Relaxed structures: R-3c CaCO3(10-11) on P3121 GeO2(10-10)

2 cells of CaCO3(10-11) on 2 of GeO2(10-10), with [1-210] along [1-210]; the film is strained by −1.6% and −2.2% in the plane and +1.5% along its normal. The learned potential PET-MAD placed the film on the substrate, for up to three pairs of terminations. DFT then relaxed up to 6 Å on each side of the interface, with the rest of the substrate held and the rest of the film rigid, and the same atoms of each slab alone.

The interface (18 C, 18 Ca, 30 Ge and 114 O atoms), relaxed in r2SCAN+rVV10:
180
Lattice="4.9275 0 0 0 11.3015 0 0 0 53.76" pbc="T T F"
O 3.451 0.461 7.114
O 3.996 3.271 7.077
O 3.451 6.112 7.114
O 3.996 8.922 7.077
Ge 4.15 1.807 8.011
Ge 3.368 4.598 8.009
Ge 4.15 7.457 8.011
Ge 3.368 10.249 8.009
O 0.873 1.37 8.362
O 0.873 7.021 8.362
O 1.722 4.316 8.492
O 1.722 9.967 8.492
Ge 0.918 5.572 9.377
Ge 0.918 11.223 9.377
O 4.224 4.963 9.537
O 4.224 10.613 9.537
O 3.463 2.228 9.556
O 3.463 7.878 9.556
O 1.615 0.395 10.885
O 1.615 6.046 10.885
Ge 2.657 1.8 11.033
Ge 2.657 7.45 11.033
O 1.709 3.216 11.382
O 1.709 8.867 11.382
O 3.76 1.395 12.337
O 3.76 7.046 12.337
O 4.369 4.255 12.688
O 4.369 9.906 12.688
Ge 1.1 3.767 12.922
Ge 1.1 9.418 12.922
Ge 3.564 0 13.379
Ge 3.564 5.651 13.379
O 1.905 5.162 13.614
O 1.905 10.813 13.614
O 1.296 2.372 13.965
O 1.296 8.023 13.965
O 4.19 0.488 14.933
O 4.19 6.139 14.933
Ge 0.264 1.884 15.284
Ge 0.264 7.534 15.284
O 4.19 3.279 15.636
O 4.19 8.93 15.636
O 1.296 1.395 16.604
O 1.296 7.046 16.604
O 1.905 4.255 16.956
O 1.905 9.906 16.956
Ge 3.564 3.767 17.19
Ge 3.564 9.418 17.19
Ge 1.1 0 17.646
Ge 1.1 5.651 17.646
O 4.369 5.162 17.881
O 4.369 10.813 17.881
O 3.76 2.372 18.233
O 3.76 8.023 18.233
O 1.726 0.488 19.2
O 1.726 6.139 19.2
Ge 2.727 1.884 19.552
Ge 2.727 7.534 19.552
O 1.726 3.279 19.904
O 1.726 8.93 19.904
O 3.76 1.395 20.871
O 3.76 7.046 20.871
O 4.369 4.255 21.223
O 4.369 9.906 21.223
Ge 1.1 3.767 21.457
Ge 1.1 9.418 21.457
Ge 3.571 5.649 21.897
Ge 3.568 11.297 21.905
O 1.916 5.165 22.125
O 1.905 10.827 22.119
O 1.318 8.055 22.544
O 1.191 2.451 22.594
O 4.241 0.454 23.439
O 4.282 6.094 23.411
Ge 0.274 7.517 23.836
Ge 0.127 1.947 23.873
O 4.123 8.845 24.174
O 3.832 3.06 24.378
O 1.237 1.417 25.146
O 1.171 7.018 25.266
O 1.853 9.787 25.295
O 1.505 4.174 25.42
Ge 3.496 9.27 25.75
Ge 3.159 3.741 25.863
Ge 1.038 11.169 25.879
O 3.91 5.325 26.052
Ge 0.689 5.56 26.106
O 4.26 10.897 26.136
O 3.695 8.296 27.084
O 3.278 2.888 27.34
O 1.678 0.294 27.541
O 1.233 5.508 27.834
Ca 3.919 0.897 28.067
C 1.529 10.829 28.705
O 4.142 5.854 28.823
C 0.389 5.426 28.882
O 0.385 10.405 28.917
Ca 4.321 8.298 29.194
O 2.563 10.762 29.4
Ca 2.848 3.807 29.584
O 4.475 2.187 29.765
O 1.777 7.846 29.839
O 0.87 4.885 29.922
O 1.554 1.99 30.687
C 0.279 1.934 30.809
C 2.272 7.582 30.988
O 3.559 7.529 31.147
Ca 2.571 0.209 31.907
O 4.631 1.612 31.9
O 3.155 4.336 31.853
O 0.683 10.226 31.908
Ca 4.891 5.82 31.989
O 1.55 7.36 32.021
C 2.52 4.148 32.96
O 1.242 4.167 32.975
C 0.071 9.9 32.97
O 3.702 9.879 32.998
O 1.886 1.043 33.992
Ca 0.065 2.497 34.023
O 4.35 6.693 33.992
Ca 2.529 8.147 34.023
O 3.171 3.948 34.056
O 0.707 9.599 34.056
C 2.526 0.819 35.088
O 3.814 0.82 35.089
C 0.062 6.47 35.088
O 1.35 6.471 35.089
O 0.707 3.337 36.123
O 3.171 8.988 36.123
O 1.885 0.594 36.184
Ca 2.527 4.792 36.153
O 4.349 6.244 36.184
Ca 0.064 10.443 36.153
C 0.067 3.114 37.219
O 3.706 3.114 37.219
O 1.242 8.765 37.219
C 2.531 8.765 37.219
Ca 2.529 1.436 38.283
O 0.707 2.888 38.315
O 1.886 5.633 38.251
Ca 0.065 7.087 38.283
O 3.171 8.539 38.315
O 4.35 11.283 38.251
C 2.526 5.409 39.348
O 3.814 5.41 39.348
C 0.062 11.06 39.348
O 1.35 11.061 39.348
O 3.171 2.277 40.383
Ca 0.064 3.731 40.413
O 1.885 5.184 40.443
O 0.707 7.928 40.383
Ca 2.527 9.382 40.413
O 4.349 10.834 40.443
O 1.27 2.038 41.523
C 2.553 2.044 41.482
C 0.073 7.702 41.472
O 3.719 7.722 41.503
O 2.077 10.435 42.368
O 4.376 4.665 42.457
Ca 0.065 0.335 42.589
O 3.214 1.828 42.569
Ca 2.53 6.019 42.612
O 0.724 7.456 42.551
C 2.486 10.094 43.533
C 0.015 4.346 43.58
O 1.307 4.36 43.627
O 3.738 10.051 43.807
O 1.622 9.856 44.445
Ca 2.467 2.684 44.587
O 4.263 4.04 44.596
Ca 0.043 8.151 44.635
O 2.885 7.053 44.709
O 0.63 1.225 44.855
C 4.81 0.744 45.791
O 3.554 1.062 45.827
C 2.586 7.648 45.83
O 1.429 7.609 46.323
O 3.501 8.387 46.387
Ca 2.512 10.417 46.465
O 0.322 11.222 46.662

The strained slab of R-3c CaCO3(10-11) alone (18 C, 18 Ca and 54 O atoms), relaxed in r2SCAN+rVV10:
90
Lattice="4.9275 0 0 0 11.3015 0 0 0 32" pbc="T T F"
O 2.752 0.687 6.578
Ca 0.019 1.488 6.697
O 1.067 3.484 6.843
O 3.902 4.203 6.88
C 0.132 4.206 7.388
O 1.046 10.852 7.404
C 2.309 11.16 7.446
O 3.052 10.659 8.373
O 0.405 4.817 8.504
Ca 2.515 3.709 8.588
O 1.739 7.822 8.635
Ca 4.899 9.213 8.628
O 4.118 2.018 8.754
O 1.292 1.843 9.456
C 2.446 7.525 9.637
O 3.738 7.514 9.56
C 0.03 1.786 9.691
Ca 2.525 0.23 10.637
Ca 0.049 5.87 10.597
O 0.747 10.042 10.648
O 3.179 4.422 10.668
O 4.521 1.445 10.847
O 1.907 7.204 10.773
O 1.24 4.169 11.718
C 2.522 4.183 11.748
C 0.079 9.824 11.732
O 3.723 9.826 11.685
O 1.874 1.042 12.771
Ca 0.053 2.496 12.803
O 3.159 3.947 12.835
O 4.338 6.692 12.771
Ca 2.517 8.146 12.803
O 0.695 9.598 12.835
C 2.513 0.818 13.868
O 3.802 0.819 13.868
C 0.05 6.469 13.868
O 1.338 6.47 13.868
O 0.695 3.337 14.903
Ca 2.515 4.791 14.933
O 3.159 8.987 14.903
Ca 0.051 10.442 14.933
O 1.873 0.593 14.963
O 4.337 6.243 14.963
C 0.055 3.113 15.999
O 3.694 3.113 15.999
O 1.23 8.764 15.999
C 2.518 8.764 15.999
O 1.874 5.632 17.031
O 4.338 11.282 17.031
Ca 2.517 1.435 17.062
O 0.695 2.887 17.095
Ca 0.053 7.086 17.062
O 3.159 8.537 17.095
C 2.513 5.408 18.127
O 3.802 5.409 18.128
C 0.05 11.059 18.127
O 1.338 11.06 18.128
O 3.159 2.276 19.163
Ca 0.051 3.73 19.192
O 1.873 5.183 19.223
O 0.695 7.927 19.163
Ca 2.515 9.381 19.192
O 4.337 10.833 19.223
O 1.258 2.037 20.302
C 2.54 2.043 20.262
C 0.06 7.7 20.251
O 3.706 7.721 20.283
O 2.065 10.434 21.148
O 4.363 4.665 21.237
O 3.202 1.827 21.348
O 0.712 7.455 21.33
Ca 0.052 0.334 21.369
Ca 2.518 6.018 21.391
C 2.474 10.093 22.312
C 0.002 4.345 22.359
O 1.295 4.359 22.406
O 3.726 10.05 22.587
O 1.609 9.855 23.225
Ca 2.455 2.683 23.367
O 4.251 4.039 23.376
Ca 0.031 8.15 23.415
O 2.873 7.052 23.488
O 0.617 1.224 23.634
C 4.798 0.743 24.57
O 3.542 1.06 24.607
C 2.574 7.647 24.609
O 1.416 7.608 25.102
O 3.489 8.386 25.166
Ca 2.5 10.416 25.245
O 0.31 11.221 25.442

The interface (18 C, 18 Ca, 30 Ge and 114 O atoms), relaxed in r2SCAN+rVV10:
180
Lattice="4.9275 0 0 0 11.3015 0 0 0 53.76" pbc="T T F"
O 1.282 1.756 6.719
O 1.282 7.407 6.719
O 1.879 4.441 7.123
O 1.879 10.092 7.123
Ge 1.12 0.377 7.6
Ge 1.12 6.028 7.6
Ge 3.36 4.082 7.86
Ge 3.36 9.733 7.86
O 4.401 5.41 7.973
O 4.401 11.06 7.973
O 3.791 2.586 8.553
O 3.791 8.236 8.553
O 1.827 0.457 9.276
O 1.827 6.108 9.276
Ge 2.71 1.862 9.77
Ge 2.71 7.513 9.77
O 1.727 3.269 10.135
O 1.727 8.92 10.135
O 3.753 1.383 11.08
O 3.753 7.033 11.08
O 4.374 4.265 11.437
O 4.374 9.915 11.437
Ge 1.099 3.767 11.686
Ge 1.099 9.418 11.686
Ge 3.564 0 12.136
Ge 3.564 5.651 12.136
O 1.905 5.162 12.37
O 1.905 10.813 12.37
O 1.296 2.372 12.722
O 1.296 8.023 12.722
O 4.19 0.488 13.689
O 4.19 6.139 13.689
Ge 0.264 1.884 14.041
Ge 0.264 7.534 14.041
O 4.19 3.279 14.393
O 4.19 8.93 14.393
O 1.296 1.395 15.36
O 1.296 7.046 15.36
O 1.905 4.255 15.712
O 1.905 9.906 15.712
Ge 3.564 3.767 15.946
Ge 3.564 9.418 15.946
Ge 1.1 0 16.403
Ge 1.1 5.651 16.403
O 4.369 5.162 16.637
O 4.369 10.813 16.637
O 3.76 2.372 16.989
O 3.76 8.023 16.989
O 1.726 0.488 17.957
O 1.726 6.139 17.957
Ge 2.727 1.884 18.308
Ge 2.727 7.534 18.308
O 1.726 3.279 18.66
O 1.726 8.93 18.66
O 3.76 1.395 19.628
O 3.76 7.046 19.628
O 4.369 4.255 19.979
O 4.369 9.906 19.979
Ge 1.1 3.767 20.214
Ge 1.1 9.418 20.214
Ge 3.564 0 20.67
Ge 3.564 5.651 20.67
O 1.905 5.162 20.905
O 1.905 10.813 20.905
O 1.296 2.372 21.256
O 1.296 8.023 21.256
O 4.194 0.498 22.213
O 4.189 6.165 22.216
Ge 0.232 1.91 22.562
Ge 0.2 7.599 22.557
O 4.117 9.031 22.714
O 4.091 3.284 22.813
O 1.808 10.155 23.868
O 1.099 1.519 24.024
O 1.024 7.208 24.029
O 1.824 4.435 24.108
Ge 3.431 9.573 24.213
Ge 3.428 3.794 24.325
Ge 0.94 11.267 24.905
O 4.165 10.944 24.994
O 4.237 5.096 25.164
O 3.318 8.177 25.262
O 3.473 2.428 25.454
Ge 0.987 4.955 25.572
Ge 1.606 7.843 25.572
O 0.973 9.233 26.326
O 1.503 0.592 26.478
O 1.499 6.343 26.509
Ge 2.188 2.216 26.599
O 1.156 3.601 26.686
O 2.931 2.077 28.229
Ca 1.626 10.203 28.214
O 4.146 10.369 28.667
O 0.89 2.474 29.098
O 2.982 8.561 29.19
C 4.089 9.199 29.226
C 2.116 2.473 29.26
O 0.206 8.726 29.822
Ca 1.769 6.821 30.107
Ca 4.373 1.053 30.175
O 1.574 0.048 30.25
O 2.761 2.735 30.309
O 3.863 5.904 30.296
O 0.767 5.116 31.255
C 4.407 5.286 31.262
C 2.022 10.848 31.346
O 3.291 10.752 31.497
O 0.077 1.946 32.26
Ca 1.902 3.425 32.313
O 3.736 4.86 32.283
O 2.479 7.67 32.258
Ca 4.418 8.979 32.298
O 1.233 10.481 32.282
C 4.364 1.696 33.344
O 3.08 1.706 33.356
O 0.602 7.31 33.372
C 1.888 7.352 33.355
O 0.077 1.439 34.431
O 1.256 4.184 34.368
Ca 4.363 5.638 34.399
O 2.541 7.089 34.431
O 3.72 9.834 34.368
Ca 1.899 11.288 34.399
C 1.896 3.96 35.464
O 3.184 3.961 35.465
O 0.721 9.611 35.465
C 4.36 9.611 35.464
O 2.541 0.828 36.499
Ca 4.362 2.282 36.529
O 0.078 6.478 36.499
Ca 1.898 7.933 36.529
O 1.255 3.735 36.56
O 3.719 9.385 36.56
O 0.613 0.604 37.595
C 1.901 0.604 37.595
O 3.076 6.255 37.595
C 4.365 6.255 37.595
O 3.72 3.123 38.627
O 1.256 8.774 38.627
O 2.541 0.378 38.691
Ca 1.899 4.577 38.659
O 0.077 6.029 38.691
Ca 4.363 10.227 38.659
O 0.721 2.9 39.724
C 4.36 2.9 39.724
C 1.896 8.55 39.724
O 3.184 8.551 39.724
Ca 1.898 1.221 40.788
O 3.719 2.674 40.819
O 2.541 5.418 40.759
Ca 4.362 6.872 40.788
O 1.255 8.325 40.819
O 0.078 11.068 40.759
C 1.907 5.192 41.847
O 0.625 5.213 41.879
O 3.104 10.83 41.898
C 4.386 10.835 41.858
O 3.911 7.925 42.744
O 1.282 2.156 42.833
O 2.558 4.947 42.926
O 0.121 10.619 42.944
Ca 4.364 3.51 42.987
Ca 1.899 9.126 42.965
C 4.32 7.585 43.908
C 1.849 1.837 43.956
O 3.141 1.85 44.002
O 0.645 7.542 44.183
O 3.456 7.346 44.821
Ca 4.301 0.174 44.963
O 1.169 1.53 44.972
Ca 1.877 5.641 45.011
O 4.719 4.543 45.084
O 2.464 10.017 45.23
C 4.42 5.138 46.205
C 1.717 9.536 46.166
O 0.461 9.853 46.203
O 3.263 5.099 46.698
O 0.408 5.877 46.762
Ca 4.346 7.908 46.841
O 2.156 8.712 47.038
